Relaxed structures from a DFT study of the Ge vacancy at the perfect screw dislocation in Ge (Fd-3m)

They can include metastable forms and reference structures, such as a clean host or a free molecule. Learned potentials proposed many of the starting structures, and made any amorphous part.

The defect in the dipole's cell (Ge575, charge -2), relaxed in r2SCAN:
575
Lattice="21.2816 -19.7002 2.0054 20.7081 19.7002 -2.014 0 0 16.0607" pbc="T T T"
Ge 30.191 10.233 -0.981
Ge 27.855 9.461 -0.753
Ge 13.868 6.909 -0.659
Ge 13.87 9.368 -0.729
Ge 16.186 10.217 -0.587
Ge 23.183 10.286 -0.556
Ge 16.178 12.681 -0.565
Ge 25.49 13.589 -0.602
Ge 18.562 6.143 -0.482
Ge 25.55 6.191 -0.534
Ge 20.879 6.985 -0.466
Ge 20.862 9.446 -0.519
Ge 23.167 12.749 -0.515
Ge 18.494 13.52 -0.483
Ge 25.58 3.733 -0.379
Ge 18.461 15.981 -0.361
Ge 23.262 2.894 -0.295
Ge 18.599 3.684 -0.332
Ge 20.771 16.828 -0.328
Ge 20.698 19.285 -0.083
Ge 27.884 -0.384 0.039
Ge 16.452 0.382 -0.029
Ge 40.783 0.41 -0.022
Ge 14.193 -0.474 0.051
Ge 5.831 0.472 0.081
Ge 35.755 3.625 0.174
Ge 25.758 -3.664 0.417
Ge 14.116 -2.939 0.373
Ge 30.104 0.539 0.355
Ge 5.707 2.922 0.367
Ge 28.075 -2.816 0.563
Ge 8.043 3.672 0.626
Ge 11.836 -3.878 0.668
Ge 8.044 6.152 0.728
Ge 11.828 -6.298 0.75
Ge 30.456 -6.962 0.866
Ge 31.4 6.941 0.912
Ge 10.358 9.427 1.006
Ge 31.365 9.405 0.974
Ge 9.477 -7.002 1.092
Ge 10.36 6.958 1.088
Ge 32.77 -6.151 1.214
Ge 12.695 10.206 1.229
Ge 32.754 -3.668 1.299
Ge 29.042 6.252 1.252
Ge 26.69 10.282 1.301
Ge 7.064 -2.776 1.438
Ge 12.759 2.8 1.405
Ge 29.049 3.825 1.374
Ge 15.056 6.111 1.399
Ge 17.364 9.408 1.436
Ge 24.36 9.469 1.434
Ge 26.678 12.752 1.353
Ge 14.993 13.538 1.407
Ge 35.051 -2.814 1.506
Ge 17.377 6.948 1.496
Ge 24.374 7.008 1.479
Ge 19.682 10.249 1.484
Ge 19.665 12.709 1.517
Ge 21.981 13.549 1.514
Ge 4.747 -3.642 1.558
Ge 26.747 2.919 1.631
Ge 15.079 3.648 1.554
Ge 22.056 6.17 1.551
Ge 21.944 16.008 1.647
Ge 10.756 -0.567 1.673
Ge 34.876 -0.317 1.735
Ge 19.778 2.861 1.712
Ge 22.088 3.709 1.695
Ge 37.236 0.415 1.914
Ge 26.647 0.456 1.945
Ge 17.547 -0.451 2.04
Ge 24.389 -0.397 2.012
Ge 2.276 0.44 1.973
Ge 12.973 0.371 1.965
Ge 19.85 0.406 1.991
Ge 6.972 -0.34 2.109
Ge 37.041 2.868 2.186
Ge 20.004 -16.834 2.252
Ge 22.319 -15.986 2.285
Ge 22.24 -3.698 2.307
Ge 17.597 -2.909 2.278
Ge 22.31 -13.527 2.423
Ge 19.952 -7.002 2.437
Ge 22.265 -6.157 2.449
Ge 15.289 -3.756 2.383
Ge 24.546 -2.845 2.354
Ge 4.531 3.741 2.379
Ge 15.314 -13.622 2.546
Ge 17.631 -12.77 2.466
Ge 24.626 -12.687 2.503
Ge 17.637 -10.308 2.521
Ge 24.628 -10.225 2.54
Ge 19.955 -9.463 2.479
Ge 15.3 -6.213 2.521
Ge 32.473 3.65 2.508
Ge 26.953 -6.921 2.62
Ge 10.625 -2.893 2.614
Ge 12.983 -9.503 2.736
Ge 26.945 -9.379 2.683
Ge 12.989 -7.052 2.744
Ge 29.306 -3.646 2.698
Ge 29.289 -6.119 2.814
Ge 9.203 3.009 2.759
Ge 32.489 6.084 2.902
Ge 9.103 0.598 3.042
Ge 30.091 0.639 2.988
Ge 30.184 10.261 3.037
Ge 33.973 -7.038 3.218
Ge 8.303 -6.136 3.17
Ge 11.552 6.118 3.167
Ge 8.315 -3.66 3.282
Ge 31.616 -2.87 3.341
Ge 11.557 3.646 3.313
Ge 27.864 7.008 3.309
Ge 13.865 9.406 3.29
Ge 27.854 9.471 3.292
Ge 30.219 3.055 3.356
Ge 13.877 6.939 3.362
Ge 16.187 10.236 3.416
Ge 16.168 12.703 3.429
Ge 25.487 13.575 3.399
Ge 36.238 -3.683 3.516
Ge 18.556 6.134 3.529
Ge 25.539 6.198 3.488
Ge 20.874 6.978 3.545
Ge 20.86 9.439 3.491
Ge 23.18 10.277 3.455
Ge 23.166 12.739 3.495
Ge 18.488 13.533 3.525
Ge 3.542 -2.837 3.624
Ge 16.274 2.82 3.623
Ge 25.561 3.739 3.627
Ge 18.453 15.996 3.644
Ge 38.561 -2.879 3.653
Ge 23.253 2.895 3.73
Ge 18.589 3.674 3.679
Ge 20.764 16.836 3.683
Ge 38.491 -0.415 3.871
Ge 27.978 -0.332 3.904
Ge 20.678 19.292 3.949
Ge 3.373 -0.392 3.968
Ge 21.011 -0.419 4.031
Ge 16.315 0.373 3.993
Ge 23.295 0.439 4.006
Ge 40.804 0.415 3.95
Ge 33.934 0.454 3.958
Ge 13.995 -0.489 4.1
Ge 5.634 0.458 4.058
Ge 18.722 -16.022 4.242
Ge 23.504 -16.806 4.259
Ge 18.765 -3.732 4.304
Ge 21.071 -2.876 4.282
Ge 31.752 -0.55 4.305
Ge 18.81 -13.567 4.443
Ge 21.132 -12.726 4.44
Ge 18.785 -6.191 4.438
Ge 25.744 -3.642 4.429
Ge 14.113 -2.938 4.388
Ge 5.709 2.922 4.378
Ge 35.988 3.645 4.366
Ge 25.802 -13.502 4.513
Ge 21.13 -10.264 4.487
Ge 16.464 -9.495 4.547
Ge 23.451 -9.42 4.532
Ge 16.471 -7.035 4.516
Ge 23.449 -6.957 4.483
Ge 28.057 -2.772 4.549
Ge 33.636 2.886 4.506
Ge 14.113 -12.805 4.611
Ge 25.768 -6.11 4.581
Ge 11.779 -3.69 4.645
Ge 28.124 -12.686 4.69
Ge 14.151 -10.35 4.693
Ge 28.126 -10.228 4.706
Ge 7.989 3.86 4.678
Ge 11.781 -6.17 4.751
Ge 8 6.28 4.758
Ge 30.463 -6.98 4.888
Ge 31.346 6.986 4.939
Ge 30.455 -9.442 4.962
Ge 10.364 9.431 5.022
Ge 31.344 9.438 5.006
Ge 9.467 -6.973 5.122
Ge 10.356 6.97 5.096
Ge 32.817 -6.283 5.215
Ge 32.824 -3.86 5.283
Ge 29.039 6.157 5.29
Ge 12.693 10.216 5.274
Ge 26.668 10.312 5.317
Ge 7.074 -2.819 5.42
Ge 29.007 3.676 5.424
Ge 15.057 6.095 5.411
Ge 17.363 9.412 5.443
Ge 26.659 12.769 5.376
Ge 15.012 13.495 5.443
Ge 12.772 2.763 5.454
Ge 17.377 6.946 5.509
Ge 24.362 7.011 5.498
Ge 24.351 9.472 5.454
Ge 19.686 10.249 5.496
Ge 19.668 12.713 5.524
Ge 21.989 13.554 5.524
Ge 4.754 -3.663 5.558
Ge 35.097 -2.904 5.557
Ge 15.092 3.627 5.575
Ge 22.046 6.174 5.568
Ge 9.072 0.55 5.684
Ge 19.768 2.863 5.727
Ge 26.694 2.925 5.667
Ge 22.076 3.716 5.713
Ge 21.952 16.016 5.654
Ge 35.164 -0.435 5.855
Ge 26.828 0.474 5.925
Ge 17.541 -0.454 6.007
Ge 6.854 -0.39 5.973
Ge 24.514 -0.389 6.023
Ge 2.275 0.438 6.033
Ge 19.825 0.406 5.981
Ge 37.428 0.39 5.962
Ge 12.858 0.327 6.129
Ge 19.965 -16.83 6.212
Ge 22.298 -15.994 6.269
Ge 22.247 -3.689 6.326
Ge 17.588 -2.909 6.285
Ge 37.242 2.834 6.287
Ge 22.314 -13.535 6.432
Ge 15.284 -3.76 6.402
Ge 24.557 -2.837 6.38
Ge 4.524 3.738 6.378
Ge 17.634 -12.758 6.479
Ge 24.632 -12.694 6.517
Ge 17.641 -10.298 6.537
Ge 19.959 -9.456 6.496
Ge 19.956 -6.996 6.456
Ge 15.298 -6.218 6.528
Ge 22.271 -6.149 6.466
Ge 15.313 -13.595 6.573
Ge 24.627 -10.234 6.554
Ge 26.948 -6.951 6.627
Ge 9.201 2.874 6.624
Ge 12.971 -9.498 6.722
Ge 26.953 -9.418 6.69
Ge 12.977 -7.038 6.709
Ge 29.269 -3.657 6.677
Ge 32.506 3.639 6.734
Ge 29.271 -6.128 6.819
Ge 10.628 -3.021 6.779
Ge 31.723 -0.6 6.939
Ge 32.514 6.114 6.87
Ge 10.726 -0.61 7.061
Ge 30.172 10.264 7.067
Ge 8.281 -6.127 7.201
Ge 31.623 -3.013 7.213
Ge 11.53 6.11 7.175
Ge 33.973 -7.026 7.285
Ge 8.275 -3.658 7.335
Ge 11.513 3.636 7.297
Ge 27.843 7.033 7.292
Ge 13.872 9.364 7.298
Ge 27.84 9.484 7.286
Ge 30.199 2.899 7.432
Ge 13.87 6.906 7.37
Ge 16.19 10.21 7.437
Ge 25.489 13.589 7.432
Ge 18.564 6.147 7.55
Ge 25.532 6.198 7.503
Ge 20.863 9.448 7.512
Ge 23.184 10.286 7.478
Ge 16.185 12.67 7.456
Ge 23.165 12.75 7.517
Ge 18.5 13.513 7.544
Ge 36.274 -3.749 7.552
Ge 3.562 -2.841 7.628
Ge 20.882 6.986 7.57
Ge 38.578 -2.902 7.687
Ge 16.297 2.831 7.654
Ge 18.606 3.688 7.706
Ge 25.54 3.741 7.669
Ge 18.471 15.972 7.666
Ge 20.778 16.825 7.7
Ge 33.86 0.343 7.837
Ge 23.237 2.896 7.751
Ge 20.711 19.282 7.948
Ge 3.511 -0.39 7.989
Ge 20.987 -0.419 8.022
Ge 38.527 -0.448 7.955
Ge 16.454 0.383 8.004
Ge 23.287 0.437 7.977
Ge 40.809 0.407 8
Ge 14.194 -0.471 8.083
Ge 27.859 -0.381 8.051
Ge 5.832 0.469 8.107
Ge 23.491 -16.803 8.262
Ge 18.844 -16.019 8.288
Ge 18.757 -3.726 8.316
Ge 21.062 -2.874 8.294
Ge 30.075 0.563 8.331
Ge 21.142 -12.722 8.449
Ge 25.753 -3.662 8.445
Ge 14.117 -2.936 8.404
Ge 5.703 2.92 8.387
Ge 36.068 3.624 8.381
Ge 18.826 -13.562 8.453
Ge 25.805 -13.503 8.535
Ge 21.137 -10.263 8.5
Ge 23.454 -9.42 8.545
Ge 16.463 -7.032 8.533
Ge 23.449 -6.96 8.497
Ge 18.778 -6.186 8.453
Ge 14.139 -12.779 8.638
Ge 16.467 -9.492 8.564
Ge 25.769 -6.124 8.592
Ge 28.07 -2.813 8.59
Ge 33.754 2.765 8.587
Ge 8.04 3.669 8.65
Ge 14.14 -10.311 8.707
Ge 11.836 -3.875 8.701
Ge 28.119 -12.667 8.755
Ge 28.123 -10.213 8.751
Ge 11.826 -6.295 8.783
Ge 8.043 6.148 8.757
Ge 30.459 -6.971 8.896
Ge 30.46 -9.438 8.976
Ge 31.371 6.956 8.965
Ge 10.357 9.419 9.036
Ge 31.365 9.42 9.014
Ge 9.47 -6.98 9.138
Ge 10.358 6.952 9.118
Ge 32.775 -6.168 9.244
Ge 32.775 -3.691 9.338
Ge 29.012 6.279 9.287
Ge 12.695 10.191 9.258
Ge 26.688 10.287 9.346
Ge 12.757 2.801 9.437
Ge 29.026 3.861 9.4
Ge 15.055 6.111 9.43
Ge 26.675 12.757 9.392
Ge 7.062 -2.779 9.473
Ge 17.376 6.949 9.529
Ge 24.38 7.008 9.527
Ge 17.362 9.41 9.469
Ge 24.359 9.471 9.474
Ge 19.682 10.248 9.517
Ge 15.011 13.478 9.452
Ge 21.98 13.55 9.548
Ge 4.744 -3.641 9.59
Ge 35.113 -2.948 9.569
Ge 15.077 3.649 9.587
Ge 22.06 6.171 9.592
Ge 19.665 12.708 9.551
Ge 10.753 -0.565 9.704
Ge 26.742 2.926 9.67
Ge 21.942 16.008 9.683
Ge 35 -0.508 9.84
Ge 19.785 2.864 9.758
Ge 22.099 3.711 9.753
Ge 24.389 -0.393 10.043
Ge 2.286 0.439 10.002
Ge 12.971 0.372 9.996
Ge 19.852 0.408 10.027
Ge 37.312 0.371 9.967
Ge 26.649 0.459 9.974
Ge 17.549 -0.449 10.074
Ge 6.968 -0.342 10.142
Ge 20.043 -16.836 10.253
Ge 22.344 -15.984 10.296
Ge 22.24 -3.696 10.337
Ge 17.598 -2.908 10.311
Ge 37.296 2.825 10.304
Ge 22.316 -13.525 10.448
Ge 15.289 -3.755 10.414
Ge 24.545 -2.842 10.384
Ge 4.538 3.739 10.405
Ge 17.65 -12.768 10.494
Ge 24.63 -12.686 10.53
Ge 19.961 -9.461 10.509
Ge 19.954 -7.001 10.467
Ge 22.267 -6.155 10.479
Ge 15.329 -13.608 10.59
Ge 17.644 -10.306 10.553
Ge 24.631 -10.225 10.569
Ge 26.954 -6.922 10.648
Ge 15.3 -6.213 10.553
Ge 10.622 -2.891 10.646
Ge 26.947 -9.38 10.711
Ge 29.313 -3.651 10.718
Ge 12.988 -9.502 10.773
Ge 12.988 -7.05 10.776
Ge 29.29 -6.124 10.839
Ge 9.195 3.008 10.788
Ge 32.597 3.618 10.792
Ge 32.563 6.09 10.899
Ge 30.112 0.603 10.966
Ge 9.098 0.598 11.074
Ge 30.204 10.226 11.099
Ge 33.977 -7.057 11.25
Ge 8.303 -6.136 11.219
Ge 11.548 6.116 11.199
Ge 8.313 -3.658 11.324
Ge 30.244 3.005 11.325
Ge 11.551 3.645 11.344
Ge 13.862 9.402 11.324
Ge 27.863 9.467 11.334
Ge 31.625 -2.883 11.362
Ge 13.873 6.935 11.394
Ge 27.891 7.004 11.376
Ge 25.484 13.577 11.436
Ge 25.563 6.194 11.534
Ge 20.857 9.439 11.526
Ge 16.187 10.223 11.46
Ge 23.177 10.279 11.491
Ge 16.172 12.684 11.485
Ge 23.163 12.74 11.529
Ge 36.28 -3.769 11.576
Ge 18.554 6.136 11.563
Ge 20.873 6.979 11.58
Ge 18.49 13.522 11.565
Ge 38.583 -2.911 11.695
Ge 3.539 -2.837 11.658
Ge 16.271 2.821 11.655
Ge 18.584 3.675 11.715
Ge 25.632 3.736 11.706
Ge 18.457 15.982 11.693
Ge 20.765 16.831 11.725
Ge 23.3 2.899 11.786
Ge 38.529 -0.453 11.931
Ge 27.989 -0.336 11.922
Ge 3.371 -0.391 12.005
Ge 16.313 0.374 12.025
Ge 23.31 0.442 12.046
Ge 34.006 0.352 11.951
Ge 40.829 0.403 11.992
Ge 20.679 19.286 12
Ge 13.993 -0.488 12.131
Ge 21.021 -0.414 12.065
Ge 5.631 0.459 12.093
Ge 23.515 -16.807 12.283
Ge 18.886 -16.026 12.297
Ge 18.77 -3.728 12.335
Ge 21.077 -2.872 12.314
Ge 31.774 -0.565 12.307
Ge 14.112 -2.938 12.418
Ge 5.704 2.922 12.413
Ge 36.138 3.625 12.363
Ge 18.833 -13.566 12.476
Ge 25.801 -13.504 12.542
Ge 21.147 -12.72 12.469
Ge 21.14 -10.259 12.518
Ge 16.476 -7.031 12.547
Ge 23.453 -6.953 12.512
Ge 18.79 -6.187 12.469
Ge 25.749 -3.639 12.455
Ge 16.479 -9.491 12.58
Ge 23.457 -9.416 12.561
Ge 25.772 -6.108 12.61
Ge 28.064 -2.778 12.569
Ge 14.175 -12.799 12.663
Ge 28.124 -12.689 12.72
Ge 14.167 -10.341 12.728
Ge 28.125 -10.232 12.735
Ge 11.777 -3.688 12.674
Ge 33.874 2.737 12.661
Ge 7.985 3.859 12.711
Ge 11.781 -6.168 12.783
Ge 7.998 6.28 12.789
Ge 30.459 -6.987 12.917
Ge 30.453 -9.447 12.99
Ge 31.394 9.346 13.044
Ge 31.459 6.845 13.054
Ge 10.353 6.97 13.128
Ge 10.36 9.432 13.054
Ge 9.477 -6.993 13.163
Ge 32.815 -6.301 13.24
Ge 32.823 -3.884 13.306
Ge 29.109 6.125 13.333
Ge 12.69 10.217 13.306
Ge 15.053 6.095 13.443
Ge 26.672 10.306 13.353
Ge 26.661 12.764 13.406
Ge 7.071 -2.815 13.454
Ge 12.766 2.762 13.484
Ge 29.256 3.651 13.548
Ge 17.373 6.943 13.544
Ge 24.369 7.008 13.532
Ge 17.362 9.407 13.484
Ge 24.354 9.469 13.484
Ge 19.683 10.247 13.531
Ge 15.003 13.501 13.49
Ge 4.751 -3.661 13.593
Ge 35.108 -2.965 13.58
Ge 15.084 3.626 13.605
Ge 22.051 6.173 13.598
Ge 19.668 12.709 13.563
Ge 21.987 13.553 13.559
Ge 9.07 0.55 13.717
Ge 26.857 2.927 13.731
Ge 22.083 3.715 13.744
Ge 21.952 16.015 13.693
Ge 19.772 2.863 13.755
Ge 35.171 -0.519 13.881
Ge 17.543 -0.454 14.036
Ge 6.852 -0.386 14.008
Ge 19.828 0.406 14.011
Ge 37.415 0.382 13.983
Ge 26.873 0.473 13.968
Ge 24.543 -0.38 14.056
Ge 2.275 0.436 14.075
Ge 12.856 0.327 14.16
Ge 20.042 -16.843 14.281
Ge 22.347 -15.996 14.317
Ge 17.59 -2.909 14.315
Ge 37.268 2.83 14.348
Ge 15.284 -3.76 14.431
Ge 22.258 -3.683 14.357
Ge 24.572 -2.831 14.412
Ge 4.529 3.739 14.424
Ge 22.319 -13.536 14.466
Ge 17.653 -12.759 14.512
Ge 24.634 -12.694 14.548
Ge 19.967 -9.452 14.527
Ge 19.963 -6.992 14.487
Ge 22.278 -6.145 14.497
Ge 15.344 -13.609 14.633
Ge 17.652 -10.297 14.571
Ge 24.627 -10.235 14.585
Ge 15.301 -6.218 14.559
Ge 26.952 -9.421 14.72
Ge 12.978 -7.037 14.736
Ge 26.944 -6.956 14.657
Ge 29.26 -3.667 14.702
Ge 9.199 2.875 14.657
Ge 12.984 -9.496 14.754
Ge 29.263 -6.135 14.847
Ge 10.626 -3.021 14.808
Ge 31.717 -0.632 14.945
Ge 32.625 5.843 14.994
Ge 10.725 -0.611 15.092
Ge 8.283 -6.133 15.23
Ge 31.608 -3.032 15.223
Ge 33.237 3.086 15.213
Ge 11.529 6.111 15.206
Ge 33.967 -7.025 15.319
Ge 11.511 3.637 15.328
Ge 27.871 7.007 15.322
Ge 8.276 -3.661 15.363
Ge 36.256 -3.736 15.607
Ge 30.521 2.869 15.625
Ge 38.565 -2.897 15.724
Ge 3.56 -2.84 15.663
Ge 33.796 0.514 15.665
Ge 16.291 2.829 15.679
Ge 3.511 -0.39 16.027
Ge 20.994 -0.417 16.049
Ge 38.494 -0.441 15.989
Ge 23.298 0.437 16.004
Ge 23.499 -16.805 16.321
Ge 18.863 -16.025 16.324
Ge 18.762 -3.722 16.345
Ge 21.068 -2.872 16.324
Ge 18.828 -13.567 16.494
Ge 21.142 -12.723 16.482
Ge 21.137 -10.264 16.533
Ge 23.449 -6.962 16.529
Ge 18.783 -6.181 16.482
Ge 25.804 -13.502 16.569
Ge 16.473 -9.485 16.593
Ge 23.454 -9.421 16.576
Ge 16.469 -7.027 16.562
Ge 25.769 -6.126 16.623
Ge 14.125 -12.762 16.672
Ge 14.151 -10.302 16.732
Ge 28.118 -12.664 16.788
Ge 28.123 -10.21 16.783
Ge 30.459 -9.431 17.008
